Relaxed structures from a DFT study of Mn on Co's site at the prismatic ⟨a⟩ edge dislocation in Co (P63/mmc)

They can include metastable forms and reference structures, such as a clean host or a free molecule. Learned potentials proposed many of the starting structures, and made any amorphous part.

The defect in the perfect supercell (Co255Mn, net moment 416.8 μB), relaxed in RPBE with the first 38 atoms held:
256
Lattice="20.1267 0 0 10.0633 17.4302 0 0 0 8.156" pbc="T T T"
Co 10.063 1.453 0
Co 10.063 5.81 0
Co 8.805 7.989 0
Co 11.321 7.989 0
Co 15.095 10.168 0
Co 25.159 10.168 0
Co 18.869 12.346 0
Co 21.385 12.346 0
Co 20.127 14.525 0
Co 10.063 2.905 2.039
Co 10.063 7.263 2.039
Co 6.29 9.441 2.039
Co 13.837 9.441 2.039
Co 17.611 11.62 2.039
Co 20.127 11.62 2.039
Co 22.643 11.62 2.039
Co 18.869 13.799 2.039
Co 21.385 13.799 2.039
Co 20.127 15.978 2.039
Co 10.063 1.453 4.078
Co 10.063 5.81 4.078
Co 8.805 7.989 4.078
Co 11.321 7.989 4.078
Co 15.095 10.168 4.078
Co 25.159 10.168 4.078
Co 18.869 12.346 4.078
Co 21.385 12.346 4.078
Co 20.127 14.525 4.078
Co 10.063 2.905 6.117
Co 10.063 7.263 6.117
Co 6.29 9.441 6.117
Co 13.837 9.441 6.117
Co 17.611 11.62 6.117
Co 20.127 11.62 6.117
Co 22.643 11.62 6.117
Co 18.869 13.799 6.117
Co 21.385 13.799 6.117
Co 20.127 15.978 6.117
Co 2.531 1.446 -0.001
Co 17.598 1.447 0.001
Co 5.038 1.453 0
Co 7.552 1.454 0
Co 12.577 1.454 0
Co 15.092 1.453 0
Mn 20.127 1.452 0
Co 3.776 3.633 0
Co 6.291 3.632 0
Co 8.807 3.632 0
Co 11.323 3.633 0
Co 13.839 3.633 0
Co 16.353 3.633 0
Co 18.869 3.649 0
Co 21.387 3.647 -0.001
Co 5.033 5.811 0
Co 7.548 5.811 0
Co 12.58 5.811 0
Co 15.097 5.811 0
Co 17.61 5.816 0
Co 20.128 5.818 0
Co 22.646 5.816 0
Co 6.292 7.99 0
Co 13.837 7.99 0
Co 16.352 7.993 0
Co 18.87 7.991 0
Co 21.387 7.991 0
Co 23.904 7.992 0
Co 7.55 10.168 0
Co 10.065 10.168 0
Co 12.58 10.168 0
Co 17.612 10.169 0
Co 20.128 10.169 0
Co 22.644 10.17 0
Co 8.808 12.348 0
Co 11.323 12.347 0
Co 13.84 12.344 0
Co 16.355 12.347 0
Co 23.902 12.347 0
Co 26.417 12.344 0
Co 10.065 14.524 0
Co 12.585 14.522 0
Co 15.098 14.525 0
Co 17.613 14.526 0
Co 22.644 14.526 0
Co 25.16 14.525 0
Co 27.673 14.522 0
Co 11.337 16.695 0
Co 13.845 16.701 0
Co 16.357 16.705 0
Co 18.872 16.704 0
Co 21.386 16.705 0
Co 23.901 16.705 0
Co 26.413 16.702 0
Co 28.921 16.696 0.001
Co 1.267 0.719 2.045
Co 3.775 0.724 2.04
Co 6.289 0.725 2.039
Co 8.804 0.725 2.039
Co 11.319 0.726 2.04
Co 13.834 0.726 2.039
Co 16.348 0.725 2.04
Co 18.858 0.72 2.046
Co 2.513 2.903 2.035
Co 5.029 2.904 2.039
Co 7.546 2.904 2.039
Co 12.578 2.905 2.039
Co 15.093 2.905 2.039
Co 17.61 2.904 2.036
Co 20.125 2.916 2.046
Co 3.771 5.082 2.039
Co 6.287 5.082 2.039
Co 8.803 5.083 2.039
Co 11.319 5.084 2.039
Co 13.835 5.083 2.039
Co 16.351 5.082 2.039
Co 18.865 5.086 2.04
Co 21.384 5.086 2.039
Co 5.03 7.262 2.039
Co 7.546 7.261 2.039
Co 12.577 7.262 2.039
Co 15.093 7.262 2.039
Co 17.608 7.263 2.039
Co 20.125 7.264 2.039
Co 22.641 7.263 2.039
Co 8.804 9.44 2.039
Co 11.32 9.44 2.039
Co 16.351 9.441 2.039
Co 18.867 9.441 2.039
Co 21.383 9.441 2.039
Co 23.899 9.441 2.039
Co 7.547 11.619 2.039
Co 10.062 11.619 2.039
Co 12.578 11.619 2.039
Co 15.094 11.619 2.039
Co 25.157 11.618 2.04
Co 8.804 13.798 2.039
Co 11.319 13.798 2.039
Co 13.836 13.796 2.039
Co 16.352 13.797 2.039
Co 23.899 13.798 2.039
Co 26.414 13.797 2.039
Co 10.062 15.978 2.036
Co 12.58 15.973 2.04
Co 15.095 15.975 2.039
Co 17.61 15.976 2.039
Co 22.641 15.977 2.039
Co 25.156 15.976 2.039
Co 27.671 15.974 2.04
Co 2.518 1.453 4.078
Co 5.034 1.453 4.078
Co 7.549 1.454 4.078
Co 12.581 1.454 4.078
Co 15.096 1.453 4.078
Co 17.613 1.453 4.078
Co 20.129 1.454 4.078
Co 3.774 3.631 4.078
Co 6.29 3.632 4.078
Co 8.807 3.632 4.078
Co 11.323 3.632 4.078
Co 13.84 3.633 4.078
Co 16.357 3.632 4.078
Co 18.871 3.633 4.078
Co 21.386 3.633 4.078
Co 5.033 5.81 4.078
Co 7.548 5.811 4.078
Co 12.581 5.811 4.078
Co 15.097 5.811 4.078
Co 17.613 5.813 4.078
Co 20.129 5.814 4.078
Co 22.644 5.812 4.078
Co 6.291 7.99 4.078
Co 13.838 7.989 4.078
Co 16.354 7.99 4.078
Co 18.87 7.991 4.078
Co 21.387 7.991 4.078
Co 23.902 7.99 4.078
Co 7.55 10.169 4.078
Co 10.065 10.169 4.078
Co 12.581 10.169 4.078
Co 17.612 10.169 4.078
Co 20.128 10.169 4.078
Co 22.644 10.169 4.078
Co 8.808 12.349 4.078
Co 11.323 12.348 4.078
Co 13.839 12.347 4.078
Co 16.355 12.347 4.078
Co 23.902 12.348 4.078
Co 26.418 12.347 4.078
Co 10.066 14.529 4.078
Co 12.583 14.526 4.078
Co 15.098 14.525 4.078
Co 17.613 14.526 4.078
Co 22.644 14.526 4.078
Co 25.16 14.526 4.078
Co 27.675 14.526 4.078
Co 11.324 16.705 4.078
Co 13.841 16.704 4.078
Co 16.356 16.704 4.078
Co 18.871 16.704 4.078
Co 21.387 16.705 4.078
Co 23.902 16.705 4.078
Co 26.417 16.704 4.078
Co 28.934 16.706 4.078
Co 1.266 0.719 6.109
Co 3.776 0.725 6.116
Co 6.289 0.725 6.117
Co 8.804 0.725 6.117
Co 11.319 0.726 6.117
Co 13.834 0.726 6.117
Co 16.348 0.725 6.116
Co 18.857 0.72 6.111
Co 2.513 2.903 6.12
Co 5.029 2.904 6.117
Co 7.546 2.904 6.117
Co 12.578 2.905 6.117
Co 15.094 2.904 6.117
Co 17.61 2.904 6.121
Co 20.125 2.915 6.109
Co 3.771 5.082 6.117
Co 6.287 5.082 6.117
Co 8.803 5.083 6.117
Co 11.319 5.084 6.117
Co 13.835 5.083 6.117
Co 16.351 5.082 6.117
Co 18.865 5.086 6.116
Co 21.384 5.086 6.116
Co 5.03 7.262 6.117
Co 7.546 7.261 6.117
Co 12.577 7.262 6.117
Co 15.093 7.262 6.117
Co 17.608 7.263 6.117
Co 20.125 7.263 6.116
Co 22.641 7.263 6.117
Co 8.804 9.44 6.117
Co 11.32 9.44 6.117
Co 16.351 9.441 6.117
Co 18.867 9.441 6.117
Co 21.383 9.441 6.117
Co 23.899 9.441 6.117
Co 7.546 11.619 6.117
Co 10.062 11.619 6.117
Co 12.578 11.619 6.117
Co 15.094 11.619 6.117
Co 25.157 11.618 6.117
Co 8.804 13.798 6.117
Co 11.319 13.798 6.117
Co 13.836 13.796 6.117
Co 16.352 13.797 6.117
Co 23.899 13.798 6.117
Co 26.414 13.797 6.117
Co 10.062 15.978 6.121
Co 12.58 15.973 6.116
Co 15.095 15.976 6.117
Co 17.61 15.976 6.117
Co 22.641 15.977 6.117
Co 25.155 15.976 6.117
Co 27.671 15.974 6.116
